Relaxed point defects in K2CuLi13Si4O16 (C2/m)

Each is one defect in a periodic cell, named by the atoms that it adds and removes. Nearby atoms may have rearranged, and its site needn't be the most stable one. Unless it was free, the lattice is the bulk crystal's, which may come from another functional.

One O vacancy (Cu3K6Li39O47Si12, charge +2), loosely relaxed in r2SCAN:
107
Lattice="-7.6865 0 -7.8179 -7.711 0 7.8399 -7.6987 9.3942 0.011" pbc="T T T"
O -11.072 3.131 -6.432
Li -12.583 6.259 -6.189
O -16.167 8.104 -5.554
O -8.509 1.423 -5.531
Li -14.319 7.846 -5.146
Si -9.257 0.047 -5.031
Li -6.666 1.522 -5.049
Li -9.261 3.136 -4.999
O -5.519 0 -4.735
O -13.208 3.22 -4.717
O -13.547 6.304 -4.402
Cu -11.508 3.178 -3.964
Li -11.533 6.22 -3.911
Cu -11.635 9.312 -3.77
O -9.512 6.273 -3.404
O -17.202 9.388 -3.404
O -9.843 3.12 -3.131
Li -6.158 0.001 -2.784
Si -6.127 3.113 -2.764
Li -13.735 3.169 -2.783
Si -13.784 6.303 -2.787
Li -8.751 1.574 -2.691
Li -8.741 4.699 -2.688
Li -16.418 7.819 -2.69
Li -16.341 4.668 -2.444
O -6.898 1.751 -2.256
O -6.863 4.504 -2.311
O -14.506 4.915 -2.259
O -14.562 7.653 -2.26
O -12.3 6.313 -2.081
O -20.014 9.383 -2.082
O -4.651 3.084 -2.033
Li -10.482 6.297 -1.652
Li -10.495 0.001 -1.649
O -12.108 3.14 -1.57
Si -10.486 3.139 -1.586
O -4.362 0.032 -1.467
Si -2.733 0.022 -1.501
Si -18.141 6.232 -1.547
Li -12.767 1.512 -1.037
Li -5.133 4.669 -1.005
Li -12.802 4.766 -1.041
Li -20.432 7.852 -0.994
O -2.086 1.39 -0.877
Li -5.172 1.601 -0.92
O -9.904 1.779 -0.871
O -9.887 4.519 -0.931
O -17.549 7.619 -0.93
Li -12.75 7.786 -0.942
O -9.814 8.038 -0.867
O -17.532 4.894 -0.831
K -15.437 9.343 -0.068
K -15.313 0.024 0.012
K -15.356 6.249 0.046
K -7.727 6.292 -0.02
K -15.341 3.134 0.119
K -7.831 3.18 0.09
Li -10.679 4.676 0.739
Li -10.785 1.692 0.827
O -13.038 1.392 0.875
O -5.631 4.543 0.854
O -13.083 4.88 0.855
O -13.221 7.614 0.936
Li -18.054 7.733 0.933
O -20.833 8.025 0.886
Li -2.584 1.538 0.977
O -5.702 1.783 0.956
Li -18.001 4.739 1.012
Li -10.295 7.925 0.973
Si -4.999 3.178 1.498
Si -12.576 6.261 1.575
O -10.943 6.3 1.597
Si -20.241 9.379 1.578
O -18.605 9.392 1.606
Li -12.586 9.375 1.601
Li -12.671 3.171 1.717
O -3.055 0.032 2.072
O -10.775 3.187 2.094
O -18.451 6.247 2.099
O -16.211 4.864 2.329
O -16.195 7.593 2.31
O -8.55 4.704 2.386
Li -6.659 4.758 2.745
Li -14.328 7.771 2.704
Si -16.971 6.236 2.824
Li -9.288 6.496 2.767
Li -6.334 1.574 2.854
Li -14.373 4.688 2.864
Li -17.255 9.035 2.905
Si -9.725 3.893 3.069
O -13.133 6.145 3.15
O -13.529 9.318 3.398
O -13.555 3.068 3.459
Cu -11.411 5.704 3.886
Li -11.529 9.362 3.906
Li -11.64 2.566 4.042
O -9.559 3.179 4.479
O -9.895 0.023 4.74
O -9.795 6.137 4.704
Li -13.74 6.273 5.025
Si -13.802 9.359 5.011
Li -8.762 1.595 5.205
Li -16.431 7.829 5.189
O -6.866 1.368 5.412
O -14.559 8.008 5.544
O -12.071 6.231 6.166
Li -10.582 3.142 6.414

One Si vacancy (Cu3K6Li39O48Si11, charge -4), loosely relaxed in r2SCAN:
107
Lattice="-7.6865 0 -7.8179 -7.711 0 7.8399 -7.6987 9.3942 0.011" pbc="T T T"
O -11.068 3.13 -6.274
Li -12.591 6.234 -6.208
O -8.509 1.296 -5.677
O -16.246 7.975 -5.572
Li -14.377 7.814 -5.163
Li -6.723 1.6 -5.133
Li -9.383 3.131 -5.063
Si -16.969 9.373 -5.061
O -13.348 9.389 -4.696
O -13.542 6.284 -4.473
Li -11.488 0.492 -3.886
Li -11.489 5.771 -3.886
Cu -11.643 9.338 -3.869
O -9.47 6.304 -3.458
O -17.166 9.351 -3.447
O -9.319 3.131 -3.31
Li -13.609 3.127 -2.94
Si -13.808 6.263 -2.858
Li -6.176 0.029 -2.804
Si -6.173 3.13 -2.762
Li -16.43 7.792 -2.676
Cu -10.959 3.129 -2.574
O -14.721 4.97 -2.501
Li -8.923 1.587 -2.433
Li -8.925 4.676 -2.433
O -14.54 7.651 -2.315
O -6.845 1.74 -2.212
O -6.844 4.522 -2.215
O -12.34 0.005 -2.121
O -4.651 3.131 -2.095
O -12.34 6.257 -2.122
Li -10.446 6.443 -1.674
Li -18.145 9.213 -1.663
O -4.413 0.009 -1.462
Si -2.793 0.051 -1.523
O -12.467 3.13 -1.539
Si -18.191 6.21 -1.501
Li -5.175 1.638 -0.972
Li -5.174 4.624 -0.972
Li -12.826 7.754 -1.009
Li -20.525 7.903 -0.997
O -2.175 1.428 -0.91
Li -11.866 1.544 -0.918
Li -11.866 4.717 -0.92
O -17.575 4.833 -0.886
O -9.828 8.115 -0.85
O -17.528 7.542 -0.84
O -9.86 1.23 -0.716
O -9.86 5.032 -0.716
K -14.806 3.131 -0.433
K -15.344 0.095 -0.07
K -8.1 3.132 -0.148
K -15.348 6.168 -0.069
K -7.679 0.003 0.03
K -7.682 6.262 0.03
O -13.17 1.374 0.915
O -5.592 1.758 0.862
O -5.595 4.505 0.861
O -13.167 4.89 0.914
O -13.254 7.613 0.882
O -20.951 8.043 0.894
Li -10.281 1.509 1.016
Li -2.565 1.576 0.98
Li -17.965 4.685 1.003
Li -10.285 4.753 1.014
Li -18.001 7.814 0.992
Li -10.303 7.844 0.982
Li -12.564 3.132 1.521
Li -4.903 0.028 1.61
Si -5.012 3.133 1.584
Si -12.661 6.266 1.6
Si -20.361 9.392 1.612
O -11.049 6.325 1.742
O -18.749 9.333 1.751
O -3.077 0.018 2.055
O -10.813 3.133 2.086
O -18.476 6.245 2.078
O -16.222 4.966 2.163
O -16.259 7.682 2.261
O -8.608 1.749 2.376
O -8.605 4.513 2.38
Li -14.44 4.664 2.718
Li -14.389 7.841 2.667
Li -6.727 1.597 2.765
Si -9.359 3.131 2.834
Li -6.724 4.665 2.761
Si -16.983 6.284 2.768
Li -9.384 6.272 2.838
Li -17.085 9.385 2.849
O -5.692 3.13 3.06
O -13.361 6.265 3.131
O -13.551 9.372 3.356
O -13.636 3.131 3.456
Li -11.642 3.132 3.92
Cu -11.653 6.319 3.958
O -9.657 3.13 4.44
O -9.94 0.001 4.738
O -9.939 6.26 4.739
Li -13.881 6.233 5.04
Si -13.82 9.393 4.971
Li -8.839 1.566 5.063
Li -8.837 4.696 5.056
Li -16.442 7.864 5.15
O -7.034 1.293 5.313
O -14.553 8.006 5.512
Li -10.547 3.131 6.244
O -12.125 6.254 6.376

One Si vacancy (Cu3K6Li39O48Si11, charge -3, atomic moments summing to 0.9 μB), loosely relaxed in r2SCAN:
107
Lattice="-7.6865 0 -7.8179 -7.711 0 7.8399 -7.6987 9.3942 0.011" pbc="T T T"
O -11.027 3.131 -6.197
Li -12.603 6.212 -6.226
O -8.5 1.305 -5.646
O -16.245 7.979 -5.583
Li -6.662 1.634 -5.219
Li -14.378 7.821 -5.168
Si -16.965 9.375 -5.066
Li -9.416 3.13 -4.928
O -13.289 3.131 -4.651
O -13.309 9.387 -4.709
O -13.548 6.298 -4.47
Li -11.531 0.199 -3.953
Li -11.531 6.064 -3.954
Cu -11.623 9.369 -3.876
O -9.492 6.314 -3.465
O -17.191 9.342 -3.454
O -9.377 3.13 -3.148
Si -13.823 6.282 -2.859
Li -6.155 0.053 -2.8
Li -13.438 3.131 -2.779
Si -6.202 3.132 -2.713
Li -16.44 7.789 -2.692
Li -8.826 1.544 -2.518
Li -8.828 4.718 -2.518
O -14.678 4.956 -2.472
O -14.559 7.662 -2.319
O -6.856 1.734 -2.136
O -4.665 3.132 -2.091
O -6.858 4.529 -2.135
O -12.342 6.29 -2.143
O -20.041 9.366 -2.131
Cu -10.601 3.129 -1.76
Li -10.462 6.409 -1.713
Li -18.161 9.248 -1.701
O -4.403 0.024 -1.48
Si -2.783 0.05 -1.535
Si -18.179 6.211 -1.511
O -12.409 3.131 -1.159
Li -12.831 7.79 -1.01
Li -20.531 7.866 -0.999
Li -12.13 1.383 -0.885
O -2.159 1.422 -0.911
Li -5.152 1.648 -0.936
Li -5.152 4.614 -0.935
O -17.556 4.838 -0.888
Li -12.125 4.878 -0.888
O -17.535 7.568 -0.864
O -9.837 8.089 -0.875
O -9.953 1.379 -0.836
O -9.955 4.883 -0.836
K -15.028 3.13 -0.363
K -7.954 3.132 -0.057
K -15.362 6.212 -0.059
K -7.729 0.03 0.035
K -7.729 6.233 0.036
O -13.202 1.315 0.871
O -5.572 1.776 0.921
Li -12.404 3.131 0.858
O -5.573 4.485 0.921
O -13.202 4.947 0.87
O -13.252 7.655 0.881
O -20.951 8.002 0.893
Li -10.312 1.534 0.957
Li -2.552 1.593 0.99
Li -17.949 4.668 1.013
Li -10.313 4.728 0.957
Li -18.016 7.779 0.979
Li -10.317 7.878 0.967
Li -4.917 0.05 1.592
Si -12.654 6.297 1.578
Si -20.352 9.359 1.59
Si -4.966 3.131 1.662
O -11.034 6.322 1.651
O -18.733 9.336 1.664
O -3.075 0.012 2.045
O -10.825 3.131 1.991
O -18.472 6.25 2.068
O -16.211 4.956 2.194
O -16.257 7.678 2.247
O -8.609 1.754 2.341
O -8.608 4.509 2.341
Li -14.374 4.629 2.621
Li -14.39 7.835 2.661
Li -6.709 1.626 2.828
Si -9.388 3.132 2.785
Li -6.709 4.636 2.83
Si -16.976 6.282 2.762
Li -9.39 6.27 2.808
Li -17.089 9.388 2.819
O -13.322 6.269 3.119
O -13.561 9.359 3.358
O -13.733 3.131 3.513
Li -11.765 3.132 3.78
Cu -11.635 6.286 3.953
O -9.685 3.131 4.388
O -9.924 0.01 4.725
O -9.925 6.252 4.726
Li -8.815 1.578 5.021
Li -8.814 4.684 5.02
Li -13.866 6.209 5.039
Si -13.835 9.374 4.97
Li -16.452 7.867 5.135
O -6.992 1.305 5.348
O -14.572 7.995 5.51
Li -10.561 3.131 6.168
O -12.113 6.237 6.362
K -7.675 0.05 7.76

One interstitial O atom (Cu3K6Li39O49Si12, charge -2), loosely relaxed in r2SCAN:
109
Lattice="-7.6865 0 -7.8179 -7.711 0 7.8399 -7.6987 9.3942 0.011" pbc="T T T"
O -13.283 7.99 -6.762
O -10.993 3.152 -6.26
Li -12.614 6.289 -6.18
O -8.584 1.421 -5.624
O -16.273 8.006 -5.614
Li -6.714 1.628 -5.245
Li -14.384 7.797 -5.216
Si -9.215 0.014 -5.057
Li -9.315 3.161 -5.037
O -5.995 0.013 -4.755
O -13.229 3.113 -4.722
O -13.591 6.239 -4.384
Cu -11.54 3.18 -3.916
Li -11.568 6.44 -3.896
Li -19.146 9.376 -3.862
O -9.239 0.011 -3.423
Cu -4.515 0.006 -3.43
O -9.543 6.318 -3.406
Li -6.901 0.011 -3.127
O -9.869 3.198 -3.098
Si -6.102 3.154 -2.814
Si -13.831 6.245 -2.774
Li -13.674 3.073 -2.698
Li -16.437 4.66 -2.696
Li -8.725 4.752 -2.704
Li -8.789 1.643 -2.618
Li -16.496 7.774 -2.605
O -6.925 1.828 -2.278
O -6.826 4.557 -2.318
O -14.547 4.852 -2.262
O -12.24 0.014 -2.202
O -14.627 7.582 -2.247
O -4.638 3.093 -2.077
O -12.342 6.284 -2.062
Li -10.494 6.331 -1.582
Si -10.435 3.186 -1.508
Si -18.149 6.228 -1.511
O -11.912 9.369 -1.547
Si -10.269 9.392 -1.516
O -12.053 3.123 -1.427
Li -10.548 0.019 -1.297
Li -5.11 1.54 -1.061
Li -5.035 4.631 -0.982
Li -12.765 4.759 -0.957
Li -12.847 7.857 -1.044
O -9.75 1.847 -0.885
O -9.834 4.58 -0.883
O -17.556 4.84 -0.872
O -17.452 7.564 -0.882
O -2.098 1.401 -0.81
O -9.772 8.003 -0.785
Li -12.452 1.365 -0.718
Li -20.155 8.07 -0.683
K -15.285 0.01 0.001
K -15.343 3.095 -0.02
K -7.683 3.18 0.012
K -15.403 6.241 0.039
K -7.589 6.332 -0.024
K -7.749 0.037 0.148
O -19.097 9.386 0.377
O -5.512 1.754 0.841
O -5.534 4.496 0.881
O -13.256 4.938 0.884
O -13.25 7.673 0.861
O -13.345 1.483 1
Li -2.587 1.532 1.012
Li -10.302 4.689 0.979
Li -18.036 4.769 1.001
Li -18.106 7.897 0.967
Li -10.272 7.897 1.031
Li -10.445 1.476 1.094
Si -4.929 3.118 1.53
Si -12.647 6.309 1.537
O -11.024 6.291 1.544
Si -12.603 0.081 1.632
Li -12.62 3.19 1.616
Li -4.9 0.018 1.665
O -10.763 3.186 2.036
O -18.494 6.313 2.095
O -3.073 0.014 2.168
O -8.537 1.786 2.269
O -8.529 4.53 2.317
O -16.252 4.944 2.332
O -16.278 7.692 2.298
O -11.325 0.446 2.707
Li -6.655 4.673 2.717
Li -6.711 1.589 2.793
Si -9.304 3.148 2.783
Li -14.364 4.742 2.765
Si -17.018 6.322 2.817
Li -9.319 6.276 2.79
Li -14.41 7.845 2.756
Li -9.513 0.071 3.064
O -13.252 6.306 3.105
O -5.895 0.006 3.359
O -13.599 3.144 3.413
Li -11.592 2.407 3.685
Cu -11.552 6.2 3.891
O -9.521 3.092 4.4
O -9.887 6.22 4.725
O -17.222 9.392 4.895
Si -6.062 0.009 4.991
Li -8.644 1.588 5.141
Li -13.673 6.343 5.124
Li -16.337 7.819 5.163
O -6.811 1.384 5.488
O -14.507 8.032 5.515
Li -10.517 3.089 6.141
O -12.077 6.304 6.412

One interstitial O atom (Cu3K6Li39O49Si12, charge -1, atomic moments summing to 1 μB), loosely relaxed in r2SCAN:
109
Lattice="-7.6865 0 -7.8179 -7.711 0 7.8399 -7.6987 9.3942 0.011" pbc="T T T"
O -13.34 7.989 -6.769
O -10.981 3.156 -6.269
Li -12.614 6.288 -6.183
O -8.554 1.395 -5.528
O -16.253 8.026 -5.517
Li -6.643 1.575 -5.135
Li -14.342 7.846 -5.126
Si -9.263 0.013 -4.987
Li -9.293 3.163 -5.002
O -13.217 3.118 -4.719
O -5.675 0.013 -4.633
O -13.584 6.233 -4.382
Li -11.537 0.02 -3.918
Cu -11.537 3.163 -3.9
Li -11.562 6.243 -3.913
Cu -4.002 0.007 -3.707
O -9.433 0.014 -3.367
O -9.576 6.301 -3.405
O -9.86 3.188 -3.089
Li -6.417 0.013 -2.907
Si -6.121 3.186 -2.783
Si -13.821 6.236 -2.772
Li -13.716 3.065 -2.72
Li -16.441 4.669 -2.679
Li -8.742 4.751 -2.689
Li -8.759 1.609 -2.627
Li -16.46 7.812 -2.617
O -12.339 0.015 -2.263
O -6.873 1.817 -2.262
O -6.857 4.565 -2.267
O -14.554 4.856 -2.256
O -14.573 7.603 -2.249
O -12.33 6.257 -2.067
O -4.357 0.013 -1.727
Li -10.512 6.289 -1.579
Si -2.719 0.014 -1.494
Si -10.431 3.166 -1.504
Si -18.131 6.255 -1.493
Li -10.565 0.013 -1.448
O -12.054 3.086 -1.436
Li -5.12 1.607 -1.046
Li -12.752 4.732 -0.952
Li -5.055 4.69 -0.963
Li -12.818 7.814 -1.035
O -9.722 1.844 -0.874
O -9.855 4.566 -0.868
O -17.553 4.856 -0.857
O -17.421 7.577 -0.863
Li -12.518 1.349 -0.783
O -2.196 1.386 -0.8
O -9.896 8.036 -0.789
Li -20.217 8.073 -0.774
K -15.346 0.014 0.019
K -15.33 3.1 0.024
K -7.687 3.177 0.038
K -15.386 6.243 0.05
K -7.633 6.319 0.016
K -7.753 0.012 0.095
O -11.497 0.017 0.179
O -5.506 1.767 0.841
O -5.533 4.507 0.89
O -13.231 4.914 0.901
O -13.201 7.652 0.852
Li -10.447 1.457 0.974
Li -10.318 4.645 0.996
Li -18.015 4.773 1.007
Li -18.151 7.966 0.998
O -13.355 1.431 1.061
Li -2.582 1.534 1.062
Li -10.282 7.888 1.072
Si -12.561 0.013 1.523
Si -4.917 3.133 1.532
Si -12.612 6.287 1.544
Li -4.92 0.013 1.644
Li -12.628 3.129 1.648
O -10.99 6.264 1.562
O -3.083 0.014 2.143
O -10.786 3.119 2.07
O -18.482 6.299 2.081
O -8.537 1.75 2.329
O -8.545 4.485 2.328
O -16.243 4.932 2.34
O -16.232 7.667 2.34
O -18.791 9.391 2.424
Li -6.688 1.609 2.73
Li -6.664 4.669 2.725
Li -14.362 4.752 2.734
Li -14.384 7.812 2.736
Si -9.319 3.109 2.806
Si -17.015 6.308 2.817
Li -9.309 6.256 2.824
Li -9.277 0.01 2.961
O -13.228 6.303 3.11
O -5.964 0.013 3.313
O -13.595 3.191 3.447
Li -11.575 3.208 3.917
Cu -11.55 6.267 3.932
O -9.59 3.12 4.423
O -9.872 6.234 4.74
O -9.816 0.013 4.814
Si -6.154 0.014 4.944
Li -8.754 1.585 5.111
Li -13.73 6.356 5.11
Li -16.45 7.836 5.123
O -6.927 1.374 5.455
O -14.623 8.048 5.469
O -12.343 3.167 5.764
Li -10.526 3.131 6.252
O -12.068 6.335 6.392

One interstitial K atom (Cu3K7Li39O48Si12, charge +1), loosely relaxed in r2SCAN:
109
Lattice="-7.6865 0 -7.8179 -7.711 0 7.8399 -7.6987 9.3942 0.011" pbc="T T T"
O -10.986 3.12 -6.355
Li -12.599 6.262 -6.222
O -10.788 6.24 -5.716
O -8.531 1.37 -5.555
O -16.249 8.025 -5.527
Li -6.677 1.552 -5.163
Li -9.302 3.124 -5.055
Li -14.403 7.773 -5.135
Si -9.285 0.01 -5.022
O -13.197 3.103 -4.74
O -13.232 9.208 -4.68
O -13.578 6.208 -4.447
Li -11.549 5.703 -3.954
Li -11.549 0.106 -3.912
Cu -11.534 3.013 -3.926
Cu -11.644 8.183 -3.756
O -9.507 0.02 -3.403
O -9.528 6.219 -3.408
O -9.879 3.106 -3.097
Li -13.757 3.122 -2.778
Si -6.14 3.205 -2.823
Si -13.806 6.26 -2.832
Li -13.815 9.364 -2.826
Li -8.719 1.581 -2.693
Li -8.761 4.673 -2.676
Li -16.439 7.836 -2.7
Li -16.39 4.749 -2.645
O -6.822 1.794 -2.313
O -6.898 4.551 -2.283
O -14.516 4.891 -2.263
O -14.57 7.617 -2.319
O -12.288 6.3 -2.174
O -12.321 0.026 -2.093
O -4.396 0.002 -1.681
Li -10.494 0.009 -1.627
Li -10.483 6.27 -1.638
Si -10.461 9.34 -1.589
O -12.104 3.13 -1.493
Si -10.48 3.125 -1.521
Si -18.174 6.284 -1.526
O -2.179 1.346 -0.967
Li -5.107 1.62 -1.033
Li -5.131 4.694 -0.97
Li -12.79 4.77 -0.994
Li -12.77 7.798 -0.999
Li -20.481 7.887 -0.998
Li -12.758 1.496 -0.918
O -9.863 1.759 -0.855
O -9.862 4.508 -0.895
O -17.545 4.917 -0.878
O -17.576 7.653 -0.861
O -9.902 7.999 -0.843
K -7.72 0.003 0.022
K -15.37 3.135 0.01
K -7.709 3.132 -0.001
K -15.399 6.286 0.004
K -7.71 6.268 -0.005
O -5.545 1.748 0.834
Li -2.617 1.489 0.935
O -5.548 4.492 0.869
Li -10.316 4.695 0.944
O -13.249 4.926 0.879
O -13.227 7.662 0.855
O -20.901 7.989 0.859
O -13.224 1.333 0.981
Li -10.333 1.624 1.007
Li -17.998 4.751 0.988
Li -18.044 7.778 1.008
Li -10.323 7.891 1.011
Si -4.923 3.113 1.495
Si -12.635 6.295 1.537
Li -4.912 0.009 1.619
Li -12.6 3.201 1.624
O -11.011 6.276 1.569
Si -20.328 9.321 1.613
O -18.701 9.39 1.658
O -3.089 0.018 2.095
O -10.749 3.237 2.073
O -8.494 4.548 2.281
O -16.259 4.887 2.276
O -16.249 7.619 2.309
O -8.568 1.786 2.359
Li -6.635 4.66 2.646
Li -6.68 1.58 2.707
Li -14.394 4.756 2.667
Li -14.384 7.85 2.711
Si -9.269 3.205 2.801
Si -17.001 6.251 2.815
Li -9.321 6.274 2.791
Li -17.063 9.332 2.841
O -13.247 6.321 3.105
O -5.885 0.02 3.396
O -13.657 3.191 3.396
K -11.567 1.568 3.884
Cu -11.567 6.616 3.901
Li -11.386 4.127 4.142
O -9.531 3.232 4.426
O -9.896 6.287 4.713
O -17.566 9.237 4.705
Si -6.121 0.016 5.014
Li -13.8 6.285 5.026
Li -8.733 1.556 5.096
Li -16.403 7.786 5.12
O -6.882 1.381 5.528
O -14.558 8.033 5.539
O -12.344 3.255 5.715
Li -10.508 3.15 6.316
O -12.11 6.263 6.265
K -15.409 9.389 7.832

One interstitial Si atom (Cu3K6Li39O48Si13, charge +4), loosely relaxed in r2SCAN:
109
Lattice="-7.6865 0 -7.8179 -7.711 0 7.8399 -7.6987 9.3942 0.011" pbc="T T T"
K -7.702 0.014 -7.771
O -11.016 3.105 -6.261
Li -12.59 6.193 -6.162
O -10.762 6.231 -5.733
O -8.573 1.335 -5.485
O -16.256 7.998 -5.504
Li -14.438 7.786 -5.122
Li -9.414 3.106 -4.996
Si -17.029 9.346 -4.972
O -13.197 9.35 -4.655
Li -6.975 1.368 -4.569
O -13.617 6.254 -4.483
Li -11.587 0.157 -3.895
Cu -11.644 3.151 -3.863
Li -11.526 6.216 -3.928
O -9.523 6.247 -3.404
O -17.243 9.36 -3.358
O -9.956 3.123 -3.084
Li -13.969 3.109 -2.889
Si -13.825 6.258 -2.864
Si -6.038 3.097 -2.801
Li -8.758 4.652 -2.785
Li -8.822 1.549 -2.671
Li -16.451 7.794 -2.696
Li -13.829 9.262 -2.699
O -6.86 1.711 -2.582
Li -16.38 4.697 -2.608
O -6.868 4.447 -2.546
O -14.548 4.874 -2.329
O -14.602 7.599 -2.323
O -12.328 6.256 -2.177
O -20.04 9.373 -2.094
O -4.618 3.127 -2.009
Li -10.496 6.213 -1.674
O -12.092 9.345 -1.727
Si -18.187 6.26 -1.55
Li -18.202 9.353 -1.626
Si -10.425 3.129 -1.486
Si -10.458 9.335 -1.52
O -12.048 3.139 -1.292
Li -12.81 1.5 -1.165
Li -12.905 4.794 -1.153
Li -12.709 7.709 -1.015
Li -20.491 7.848 -1.037
Li -4.864 1.555 -0.878
O -9.794 1.739 -0.875
Li -4.958 4.671 -0.893
O -17.672 4.852 -0.883
O -17.606 7.604 -0.866
O -9.902 7.965 -0.866
O -2.263 1.3 -0.78
O -9.796 4.495 -0.839
K -7.649 3.109 -0.054
K -7.674 6.282 -0.118
K -15.406 6.231 -0.012
K -15.306 9.305 -0.017
K -15.439 3.132 0.229
Li -12.237 3.403 0.536
O -13.222 4.915 0.795
O -13.181 7.639 0.831
Li -10.039 1.383 0.93
O -5.549 1.73 0.873
O -5.548 4.484 0.872
O -20.94 8.099 0.858
Li -18.031 4.725 1.036
Li -10.112 4.81 0.992
Li -17.888 7.694 1.017
Li -10.354 7.844 1.033
Li -2.644 1.463 1.086
O -12.826 1.547 1.257
Si -4.953 3.106 1.546
Si -12.659 6.261 1.525
O -11.031 6.233 1.735
Si -20.196 9.259 1.653
O -18.597 9.273 1.651
Li -12.629 9.359 1.675
O -10.896 3.082 2.121
O -10.825 9.349 2.146
O -8.629 4.456 2.243
O -8.622 1.736 2.299
O -16.244 4.826 2.332
O -16.228 7.577 2.292
Li -6.696 1.531 2.638
Li -6.698 4.685 2.631
Si -12.144 2.171 2.683
Li -14.401 7.816 2.711
Li -14.39 4.713 2.787
Si -16.984 6.216 2.823
Li -9.249 6.257 2.847
Si -9.283 3.106 2.854
Li -16.994 9.284 2.888
O -5.609 3.11 3.095
O -13.296 6.269 3.079
O -5.954 -0.001 3.409
O -13.346 3.056 3.356
Cu -11.566 6.531 3.844
Cu -11.648 0.486 4.117
O -9.537 3.163 4.45
O -9.869 0.069 4.745
Li -11.139 4.203 4.705
O -9.884 6.193 4.704
Li -13.857 6.259 4.964
Si -13.859 9.368 5.035
Li -16.443 7.799 5.123
Li -8.739 1.572 5.196
O -6.872 1.356 5.604
O -14.596 8.001 5.563
O -12.127 6.23 6.076
Li -10.51 3.014 6.526

One interstitial Si atom (Cu3K6Li39O48Si13, charge +2), loosely relaxed in r2SCAN:
109
Lattice="-7.6865 0 -7.8179 -7.711 0 7.8399 -7.6987 9.3942 0.011" pbc="T T T"
K -7.655 0.008 -7.731
O -11.056 3.091 -6.511
Li -12.604 6.239 -6.217
O -10.768 6.213 -5.727
O -8.592 1.329 -5.464
O -16.302 7.976 -5.517
Li -14.479 7.761 -5.093
Li -9.356 3.1 -4.995
Si -17.039 9.331 -4.961
O -13.405 9.216 -4.698
Li -6.9 1.329 -4.615
O -13.619 6.216 -4.479
Cu -11.632 3.088 -3.905
Li -11.531 6.332 -3.939
O -9.503 6.237 -3.408
O -17.241 9.328 -3.349
O -9.967 3.089 -3.109
Li -13.965 3.107 -2.89
Si -13.811 6.252 -2.862
Li -13.623 9.224 -2.858
Si -6.037 3.157 -2.797
Li -8.795 1.529 -2.7
Li -8.751 4.655 -2.736
Li -16.453 7.756 -2.686
O -6.844 1.756 -2.569
Li -16.357 4.705 -2.589
O -6.855 4.501 -2.407
O -14.521 4.874 -2.293
O -14.583 7.596 -2.33
O -12.312 6.271 -2.175
O -20.023 9.38 -2.114
O -4.669 3.16 -1.894
Li -10.484 6.227 -1.658
O -12.01 9.378 -1.708
Li -18.199 9.326 -1.638
Si -10.451 3.105 -1.508
Si -18.213 6.224 -1.518
Si -10.382 9.329 -1.508
O -12.065 3.134 -1.267
Li -12.779 1.463 -1.1
Li -12.884 4.808 -1.136
Li -5.085 1.499 -0.999
Li -12.685 7.76 -1.025
Li -20.476 7.886 -1.001
O -9.83 1.712 -0.898
O -9.793 4.476 -0.91
Li -5.213 4.716 -0.937
O -17.625 4.815 -0.885
O -17.571 7.576 -0.874
O -2.17 1.305 -0.764
O -9.862 7.953 -0.817
K -7.681 3.088 -0.103
K -7.7 6.293 -0.068
K -15.411 6.253 -0.023
K -15.379 9.304 -0.042
K -15.426 3.12 0.133
Li -12.284 3.383 0.591
O -5.61 1.709 0.83
O -13.271 4.941 0.781
O -13.22 7.667 0.819
O -20.892 8.129 0.816
Li -10.164 1.38 0.94
O -5.624 4.481 0.871
Li -10.148 4.77 0.919
Li -18.01 4.754 1.04
Li -17.967 7.702 1.007
Li -10.322 7.857 1.025
Li -2.611 1.416 1.088
O -12.835 1.587 1.367
Si -4.994 3.092 1.473
O -11.025 6.239 1.526
Si -12.644 6.288 1.482
Li -12.644 9.373 1.645
O -18.639 9.247 1.707
Si -20.25 9.269 1.771
O -10.881 3.212 2.038
O -8.636 1.759 2.147
O -8.604 4.498 2.109
O -10.839 9.355 2.155
O -16.257 4.818 2.305
O -16.225 7.561 2.28
Li -6.738 1.525 2.595
Li -14.348 4.731 2.618
Li -6.698 4.678 2.587
Si -9.259 3.142 2.733
Li -14.394 7.82 2.695
Si -12.1 2.288 2.806
Si -16.985 6.212 2.819
Li -9.351 6.23 2.79
Li -17.082 9.291 2.909
O -13.268 6.279 3.043
O -5.572 3.075 3.053
O -5.982 0.016 3.412
O -13.398 3.225 3.37
Li -3.914 0.005 3.915
Cu -11.585 6.289 3.861
Cu -11.343 0.961 4.239
O -9.296 3.192 4.341
O -9.93 6.155 4.725
O -17.398 9.387 4.827
Li -10.934 3.863 4.941
Li -13.804 6.286 4.985
Si -13.855 9.382 5.044
Li -16.404 7.795 5.131
Li -8.739 1.609 5.257
O -6.84 1.367 5.646
O -14.569 8.007 5.576
O -12.145 6.239 6.299
Li -10.772 3.022 7.124
